Relaxed structures: Mo(110) on NaTaO3(001) (orthorhombic perovskite structure)

The metal film is strained to fit the substrate, and the learned potential PET-MAD placed it. DFT then relaxed the substrate's upper half and the film's two nearest planes, with the rest of the film rigid.

The interface (24 Mo, 8 Na, 24 O and 8 Ta atoms), relaxed in r2SCAN+rVV10:
64
Lattice="5.5038 0 0 0 7.7425 0 0 0 29.5055" pbc="T T F"
O 1.671 0.068 5.5
O 1.671 3.806 5.5
Na 2.884 5.808 6.002
O 5.296 5.808 6.092
Na 2.881 1.936 6.284
O 5.274 1.937 6.453
Ta 0.219 3.908 6.546
Ta 0.219 7.707 6.546
O 3.812 4.049 7.518
O 3.812 7.566 7.518
O 1.047 4.083 8.182
O 1.047 7.533 8.182
O 2.613 1.936 8.829
Ta 2.897 0.017 9.145
Ta 2.897 3.856 9.145
Na 0.255 1.936 9.333
Na 5.495 5.808 9.321
O 2.808 5.807 9.508
O 4.342 0.29 10.346
O 4.342 3.581 10.346
O 1.597 0.256 10.778
O 1.619 3.602 10.8
O 0.187 5.797 11.651
Na 2.921 1.876 11.893
Ta 0.086 3.841 11.924
Na 2.723 5.856 11.876
Ta 0.077 0.018 11.967
O 5.316 1.942 12.23
O 4.031 4.273 13.15
O 3.979 7.393 13.095
O 1.194 3.872 13.565
O 1.207 7.72 13.553
O 3.091 1.958 14.273
Na 0.025 5.795 14.31
Na 0.004 1.905 14.526
Ta 2.811 3.899 14.628
Ta 2.828 0.067 14.722
O 2.42 5.803 14.998
O 4.469 7.267 15.714
O 4.539 4.091 15.877
Mo 2.004 5.914 17.127
Mo 5.078 5.884 17.24
Mo 3.988 0.714 17.348
Mo 1.373 0.779 17.343
Mo 0.412 3.242 17.298
Mo 3.132 3.311 17.32
Mo 3.146 7.135 19.449
Mo 2.205 1.989 19.523
Mo 4.966 2.02 19.493
Mo 1.291 4.563 19.47
Mo 4.046 4.59 19.456
Mo 0.385 7.171 19.483
Mo 1.295 0.698 21.69
Mo 4.047 0.698 21.69
Mo 0.378 3.279 21.69
Mo 3.13 3.279 21.69
Mo 2.213 5.86 21.69
Mo 4.964 5.86 21.69
Mo 2.213 1.989 23.913
Mo 4.964 1.989 23.913
Mo 1.295 4.569 23.913
Mo 4.047 4.569 23.913
Mo 0.378 7.15 23.913
Mo 3.13 7.15 23.913

The substrate's slab alone (8 Na, 24 O and 8 Ta atoms), relaxed in r2SCAN+rVV10:
40
Lattice="5.5038 0 0 0 7.7425 0 0 0 29.5055" pbc="T T F"
O 1.671 0.068 5.5
O 1.671 3.806 5.5
Na 2.884 5.808 6.002
O 5.296 5.808 6.092
Na 2.881 1.936 6.284
O 5.274 1.937 6.453
Ta 0.219 3.908 6.546
Ta 0.219 7.707 6.546
O 3.812 4.049 7.518
O 3.812 7.566 7.518
O 1.047 4.083 8.182
O 1.047 7.533 8.182
O 2.613 1.936 8.829
Ta 2.897 0.017 9.145
Ta 2.897 3.856 9.145
Na 0.255 1.936 9.333
Na 5.495 5.808 9.321
O 2.808 5.807 9.508
O 4.342 0.29 10.346
O 4.342 3.581 10.346
O 1.609 0.236 10.83
O 1.609 3.636 10.83
O 0.004 5.806 11.639
Na 3 1.935 11.806
Na 2.758 5.806 11.805
Ta 0.135 0.009 12.004
Ta 0.134 3.861 12.004
O 5.372 1.935 12.288
O 3.779 4.06 12.96
O 3.779 7.553 12.96
O 1.031 4.051 13.641
O 1.031 7.561 13.641
Ta 2.949 3.904 14.597
Ta 2.949 7.708 14.597
O 2.495 1.935 14.695
Na 0.106 1.935 14.867
O 2.53 5.806 15.042
Na 0.108 5.806 15.151
O 4.395 0.067 15.649
O 4.395 3.802 15.649

The strained film alone (24 Mo atoms), relaxed in r2SCAN+rVV10:
24
Lattice="5.5038 0 0 0 7.7425 0 0 0 29.5055" pbc="T T F"
Mo 1.156 0.785 17.878
Mo 3.908 0.785 17.878
Mo 0.238 3.366 17.878
Mo 2.99 3.366 17.878
Mo 2.073 5.947 17.878
Mo 4.825 5.947 17.878
Mo 2.073 2.078 19.985
Mo 4.825 2.078 19.985
Mo 1.156 4.659 19.985
Mo 3.908 4.659 19.985
Mo 0.238 7.239 19.985
Mo 2.99 7.239 19.985
Mo 1.157 0.788 22.198
Mo 3.909 0.788 22.198
Mo 0.24 3.369 22.198
Mo 2.992 3.369 22.198
Mo 2.075 5.949 22.198
Mo 4.827 5.949 22.198
Mo 2.075 2.078 24.421
Mo 4.827 2.078 24.421
Mo 1.157 4.659 24.421
Mo 3.909 4.659 24.421
Mo 0.24 7.24 24.421
Mo 2.992 7.24 24.421
